Relaxed structures from a DFT study of the reaction Ge (second layer) + Si (top layer) → Ge (top layer) + Si (second layer) (direct exchange between the top two layers; the two bonded atoms swap places directly, with no adatom or vacancy to help) on Cl-covered Si(001)-2×1

They can include metastable forms and reference structures, such as a clean host or a free molecule. Learned potentials proposed many of the starting structures, and made any amorphous part.

A slab (Cl16GeH32Si111), relaxed in r2SCAN+rVV10 with the first 64 atoms held:
160
Lattice="15.3748 0 0 0 15.3748 0 0 0 22.5" pbc="T T F"
H 1.922 0.789 6
H 5.766 0.789 6
H 9.609 0.789 6
H 13.453 0.789 6
H 1.922 3.055 6
H 5.766 3.055 6
H 9.609 3.055 6
H 13.453 3.055 6
H 1.922 4.633 6
H 5.766 4.633 6
H 9.609 4.633 6
H 13.453 4.633 6
H 1.922 6.899 6
H 5.766 6.899 6
H 9.609 6.899 6
H 13.453 6.899 6
H 1.922 8.476 6
H 5.766 8.476 6
H 9.609 8.476 6
H 13.453 8.476 6
H 1.922 10.742 6
H 5.766 10.742 6
H 9.609 10.742 6
H 13.453 10.742 6
H 1.922 12.32 6
H 5.766 12.32 6
H 9.609 12.32 6
H 13.453 12.32 6
H 1.922 14.586 6
H 5.766 14.586 6
H 9.609 14.586 6
H 13.453 14.586 6
Si 1.922 1.922 6.968
Si 5.766 1.922 6.968
Si 9.609 1.922 6.968
Si 13.453 1.922 6.968
Si 1.922 5.766 6.968
Si 5.766 5.766 6.968
Si 9.609 5.766 6.968
Si 13.453 5.766 6.968
Si 1.922 9.609 6.968
Si 5.766 9.609 6.968
Si 9.609 9.609 6.968
Si 13.453 9.609 6.968
Si 1.922 13.453 6.968
Si 5.766 13.453 6.968
Si 9.609 13.453 6.968
Si 13.453 13.453 6.968
Si 0 1.922 8.327
Si 3.844 1.922 8.327
Si 7.687 1.922 8.327
Si 11.531 1.922 8.327
Si 0 5.766 8.327
Si 3.844 5.766 8.327
Si 7.687 5.766 8.327
Si 11.531 5.766 8.327
Si 0 9.609 8.327
Si 3.844 9.609 8.327
Si 7.687 9.609 8.327
Si 11.531 9.609 8.327
Si 0 13.453 8.327
Si 3.844 13.453 8.327
Si 7.687 13.453 8.327
Si 11.531 13.453 8.327
Si 3.876 0 9.685
Si 7.657 0 9.684
Si 11.563 0 9.684
Si 15.345 0 9.683
Si 3.873 3.842 9.683
Si 7.656 3.844 9.685
Si 11.562 3.843 9.684
Si 15.342 3.844 9.684
Si 3.873 7.688 9.683
Si 7.657 7.687 9.685
Si 11.562 7.688 9.684
Si 15.342 7.688 9.684
Si 3.876 11.531 9.685
Si 7.657 11.531 9.684
Si 11.563 11.531 9.684
Si 15.345 11.531 9.683
Si 1.923 0 10.963
Si 9.61 0.002 10.964
Si 1.92 3.843 10.963
Si 9.61 3.843 10.965
Si 1.92 7.688 10.963
Si 9.61 7.688 10.965
Si 1.923 11.531 10.963
Si 9.61 11.53 10.964
Si 5.767 0.001 11.121
Si 13.454 0 11.118
Si 5.763 3.841 11.117
Si 13.452 3.844 11.12
Si 5.763 7.69 11.117
Si 13.452 7.687 11.12
Si 5.767 11.53 11.121
Si 13.454 11.532 11.118
Si 1.922 1.922 12.286
Si 9.611 1.923 12.289
Si 1.913 5.765 12.284
Si 9.621 5.765 12.281
Si 1.922 9.609 12.285
Si 9.611 9.608 12.29
Si 1.923 13.453 12.286
Si 9.611 13.453 12.284
Si 5.767 1.923 12.519
Si 13.455 1.92 12.515
Si 5.739 5.766 12.502
Si 13.452 5.765 12.519
Si 5.767 9.608 12.519
Si 13.455 9.611 12.515
Si 5.766 13.453 12.516
Si 13.455 13.453 12.515
Si 0.094 1.921 13.768
Si 3.75 1.922 13.768
Si 7.782 1.915 13.773
Si 11.443 1.92 13.768
Si 0.09 5.765 13.771
Si 3.739 5.765 13.763
Ge 7.763 5.766 13.798
Si 11.438 5.765 13.77
Si 0.094 9.61 13.768
Si 3.75 9.61 13.767
Si 7.782 9.617 13.773
Si 11.443 9.611 13.768
Si 0.094 13.453 13.768
Si 3.752 13.453 13.768
Si 7.783 13.453 13.765
Si 11.44 13.453 13.766
Si 0.713 0 14.981
Si 3.132 0 14.982
Si 0.712 3.843 14.984
Si 3.131 3.843 14.981
Si 8.415 3.812 15.012
Si 10.831 3.839 14.987
Si 0.712 7.688 14.983
Si 3.13 7.688 14.98
Si 8.416 7.72 15.012
Si 10.831 7.692 14.987
Si 0.713 11.531 14.982
Si 3.132 11.531 14.982
Si 8.403 11.538 14.981
Si 10.822 11.533 14.981
Si 8.403 15.368 14.981
Si 10.821 15.373 14.981
Cl 11.524 -0.001 16.917
Cl 0.016 3.842 16.921
Cl 11.553 3.844 16.915
Cl 3.842 3.851 16.913
Cl 0.013 7.687 16.919
Cl 3.844 7.681 16.911
Cl 11.553 7.687 16.916
Cl 0.01 11.532 16.917
Cl 3.835 11.533 16.917
Cl 7.698 11.536 16.916
Cl 11.525 11.532 16.916
Cl 0.01 15.372 16.917
Cl 3.835 15.373 16.917
Cl 7.698 15.369 16.916
Cl 7.729 3.803 16.951
Cl 7.73 7.727 16.951

A slab (Cl16GeH32Si111), relaxed in r2SCAN+rVV10 with the first 64 atoms held:
160
Lattice="15.3748 0 0 0 15.3748 0 0 0 22.5" pbc="T T F"
H 1.922 0.789 6
H 5.766 0.789 6
H 9.609 0.789 6
H 13.453 0.789 6
H 1.922 3.055 6
H 5.766 3.055 6
H 9.609 3.055 6
H 13.453 3.055 6
H 1.922 4.633 6
H 5.766 4.633 6
H 9.609 4.633 6
H 13.453 4.633 6
H 1.922 6.899 6
H 5.766 6.899 6
H 9.609 6.899 6
H 13.453 6.899 6
H 1.922 8.476 6
H 5.766 8.476 6
H 9.609 8.476 6
H 13.453 8.476 6
H 1.922 10.742 6
H 5.766 10.742 6
H 9.609 10.742 6
H 13.453 10.742 6
H 1.922 12.32 6
H 5.766 12.32 6
H 9.609 12.32 6
H 13.453 12.32 6
H 1.922 14.586 6
H 5.766 14.586 6
H 9.609 14.586 6
H 13.453 14.586 6
Si 1.922 1.922 6.968
Si 5.766 1.922 6.968
Si 9.609 1.922 6.968
Si 13.453 1.922 6.968
Si 1.922 5.766 6.968
Si 5.766 5.766 6.968
Si 9.609 5.766 6.968
Si 13.453 5.766 6.968
Si 1.922 9.609 6.968
Si 5.766 9.609 6.968
Si 9.609 9.609 6.968
Si 13.453 9.609 6.968
Si 1.922 13.453 6.968
Si 5.766 13.453 6.968
Si 9.609 13.453 6.968
Si 13.453 13.453 6.968
Si 0 1.922 8.327
Si 3.844 1.922 8.327
Si 7.687 1.922 8.327
Si 11.531 1.922 8.327
Si 0 5.766 8.327
Si 3.844 5.766 8.327
Si 7.687 5.766 8.327
Si 11.531 5.766 8.327
Si 0 9.609 8.327
Si 3.844 9.609 8.327
Si 7.687 9.609 8.327
Si 11.531 9.609 8.327
Si 0 13.453 8.327
Si 3.844 13.453 8.327
Si 7.687 13.453 8.327
Si 11.531 13.453 8.327
Si 3.874 0 9.684
Si 7.657 0 9.684
Si 11.563 0 9.684
Si 15.344 0 9.684
Si 3.873 3.843 9.683
Si 7.658 3.844 9.685
Si 11.563 3.843 9.683
Si 15.345 3.843 9.683
Si 3.874 7.687 9.685
Si 7.657 7.687 9.685
Si 11.559 7.687 9.687
Si 15.343 7.687 9.684
Si 3.873 11.532 9.683
Si 7.658 11.531 9.685
Si 11.563 11.531 9.683
Si 15.345 11.532 9.683
Si 1.922 0 10.964
Si 9.61 0 10.963
Si 1.922 3.843 10.964
Si 9.612 3.843 10.964
Si 1.921 7.687 10.965
Si 9.606 7.688 10.971
Si 1.922 11.531 10.964
Si 9.612 11.531 10.964
Si 5.765 0 11.118
Si 13.453 0 11.119
Si 5.764 3.841 11.116
Si 13.454 3.842 11.117
Si 5.767 7.687 11.121
Si 13.452 7.688 11.12
Si 5.764 11.534 11.116
Si 13.455 11.533 11.117
Si 1.922 1.922 12.287
Si 9.61 1.921 12.286
Si 1.921 5.765 12.286
Si 9.607 5.762 12.292
Si 1.921 9.61 12.287
Si 9.608 9.613 12.292
Si 1.922 13.453 12.287
Si 9.611 13.453 12.286
Si 5.765 1.921 12.516
Si 13.454 1.922 12.516
Si 5.76 5.761 12.514
Si 13.454 5.763 12.515
Si 5.76 9.613 12.514
Si 13.454 9.612 12.515
Si 5.765 13.454 12.516
Si 13.454 13.453 12.516
Si 0.093 1.922 13.768
Si 3.751 1.922 13.769
Si 7.78 1.916 13.766
Si 11.439 1.921 13.767
Si 7.771 5.729 13.763
Si 0.093 5.765 13.768
Si 3.748 5.765 13.769
Si 11.442 5.76 13.77
Si 0.092 9.61 13.769
Si 3.749 9.61 13.768
Si 7.772 9.646 13.762
Si 11.443 9.616 13.771
Si 0.093 13.453 13.768
Si 3.75 13.453 13.768
Si 7.78 13.459 13.765
Si 11.439 13.454 13.768
Si 0.712 0 14.981
Si 3.131 0 14.982
Si 8.401 0 14.98
Si 10.82 0 14.981
Si 0.712 3.844 14.982
Si 3.131 3.843 14.983
Si 8.399 3.826 14.988
Si 10.818 3.839 14.985
Si 0.713 7.687 14.981
Si 3.132 7.687 14.982
Ge 8.415 7.687 14.986
Si 10.874 7.687 14.993
Si 0.712 11.531 14.982
Si 3.131 11.532 14.982
Si 8.399 11.549 14.988
Si 10.818 11.535 14.986
Cl 0.008 -0.001 16.915
Cl 3.835 0.001 16.916
Cl 7.695 0 16.914
Cl 11.522 0.001 16.916
Cl 0.006 3.843 16.915
Cl 3.833 3.843 16.917
Cl 7.695 3.831 16.92
Cl 11.523 3.841 16.919
Cl 0.017 7.687 16.918
Cl 3.834 7.69 16.915
Cl 11.584 7.688 16.92
Cl 0.008 11.53 16.916
Cl 3.834 11.531 16.917
Cl 7.694 11.542 16.919
Cl 11.521 11.535 16.92
Cl 7.679 7.687 17.022

A slab (Cl16GeH32Si111), relaxed in r2SCAN+rVV10 with the first 64 atoms held:
160
Lattice="15.3748 0 0 0 15.3748 0 0 0 22.5" pbc="T T F"
H 1.922 0.789 6
H 5.766 0.789 6
H 9.609 0.789 6
H 13.453 0.789 6
H 1.922 3.055 6
H 5.766 3.055 6
H 9.609 3.055 6
H 13.453 3.055 6
H 1.922 4.633 6
H 5.766 4.633 6
H 9.609 4.633 6
H 13.453 4.633 6
H 1.922 6.899 6
H 5.766 6.899 6
H 9.609 6.899 6
H 13.453 6.899 6
H 1.922 8.476 6
H 5.766 8.476 6
H 9.609 8.476 6
H 13.453 8.476 6
H 1.922 10.742 6
H 5.766 10.742 6
H 9.609 10.742 6
H 13.453 10.742 6
H 1.922 12.32 6
H 5.766 12.32 6
H 9.609 12.32 6
H 13.453 12.32 6
H 1.922 14.586 6
H 5.766 14.586 6
H 9.609 14.586 6
H 13.453 14.586 6
Si 1.922 1.922 6.968
Si 5.766 1.922 6.968
Si 9.609 1.922 6.968
Si 13.453 1.922 6.968
Si 1.922 5.766 6.968
Si 5.766 5.766 6.968
Si 9.609 5.766 6.968
Si 13.453 5.766 6.968
Si 1.922 9.609 6.968
Si 5.766 9.609 6.968
Si 9.609 9.609 6.968
Si 13.453 9.609 6.968
Si 1.922 13.453 6.968
Si 5.766 13.453 6.968
Si 9.609 13.453 6.968
Si 13.453 13.453 6.968
Si 0 1.922 8.327
Si 3.844 1.922 8.327
Si 7.687 1.922 8.327
Si 11.531 1.922 8.327
Si 0 5.766 8.327
Si 3.844 5.766 8.327
Si 7.687 5.766 8.327
Si 11.531 5.766 8.327
Si 0 9.609 8.327
Si 3.844 9.609 8.327
Si 7.687 9.609 8.327
Si 11.531 9.609 8.327
Si 0 13.453 8.327
Si 3.844 13.453 8.327
Si 7.687 13.453 8.327
Si 11.531 13.453 8.327
Si 3.873 -0.001 9.683
Si 7.658 0 9.685
Si 11.563 -0.001 9.683
Si 15.345 0 9.683
Si 3.874 3.844 9.685
Si 7.657 3.844 9.685
Si 11.559 3.844 9.687
Si 15.343 3.844 9.684
Si 3.873 7.688 9.683
Si 7.658 7.687 9.685
Si 11.563 7.688 9.683
Si 15.345 7.688 9.683
Si 3.874 11.531 9.684
Si 7.657 11.531 9.684
Si 11.563 11.531 9.684
Si 15.344 11.531 9.684
Si 1.922 0 10.964
Si 9.612 -0.001 10.964
Si 1.921 3.843 10.964
Si 9.606 3.844 10.971
Si 1.922 7.688 10.964
Si 9.612 7.688 10.964
Si 1.922 11.531 10.964
Si 9.61 11.531 10.963
Si 5.767 3.844 11.121
Si 13.451 3.844 11.12
Si 5.764 7.69 11.116
Si 13.455 7.689 11.117
Si 5.765 11.531 11.118
Si 13.453 11.531 11.119
Si 5.764 15.372 11.116
Si 13.454 15.373 11.117
Si 1.921 1.922 12.287
Si 9.608 1.919 12.291
Si 1.921 5.765 12.286
Si 9.608 5.769 12.292
Si 1.922 9.609 12.287
Si 9.611 9.61 12.287
Si 1.922 13.453 12.287
Si 9.611 13.452 12.286
Si 5.759 1.918 12.514
Si 13.454 1.919 12.515
Si 5.76 5.77 12.514
Si 13.454 5.769 12.514
Si 5.765 9.61 12.516
Si 13.454 9.609 12.516
Si 5.765 13.452 12.516
Si 13.454 13.452 12.516
Si 0.092 1.921 13.769
Si 3.749 1.921 13.769
Si 7.771 1.885 13.762
Si 11.442 1.916 13.77
Si 0.093 5.766 13.768
Si 3.748 5.766 13.769
Si 7.771 5.802 13.763
Si 11.442 5.772 13.77
Si 0.093 9.609 13.768
Si 3.751 9.61 13.768
Si 7.781 9.615 13.766
Si 11.44 9.61 13.768
Si 7.78 13.447 13.765
Si 0.093 13.452 13.768
Si 3.75 13.453 13.768
Si 11.439 13.452 13.768
Si 0.712 -0.001 14.982
Si 3.131 -0.001 14.983
Si 0.713 3.844 14.98
Si 3.132 3.844 14.982
Ge 8.415 3.844 14.986
Si 10.874 3.844 14.993
Si 0.712 7.687 14.982
Si 3.131 7.688 14.982
Si 8.399 7.705 14.988
Si 10.819 7.692 14.986
Si 0.712 11.531 14.982
Si 3.132 11.531 14.981
Si 8.401 11.531 14.98
Si 10.82 11.531 14.982
Si 8.399 15.358 14.988
Si 10.818 15.371 14.986
Cl 0.006 -0.001 16.915
Cl 3.834 0.002 16.917
Cl 0.017 3.843 16.917
Cl 3.831 3.842 16.916
Cl 11.584 3.844 16.919
Cl 0.006 7.687 16.916
Cl 3.836 7.69 16.916
Cl 7.695 7.698 16.92
Cl 11.522 7.691 16.92
Cl 0.01 11.53 16.916
Cl 3.835 11.53 16.916
Cl 7.695 11.532 16.914
Cl 11.522 11.531 16.917
Cl 7.694 15.362 16.919
Cl 11.521 15.373 16.92
Cl 7.679 3.843 17.021
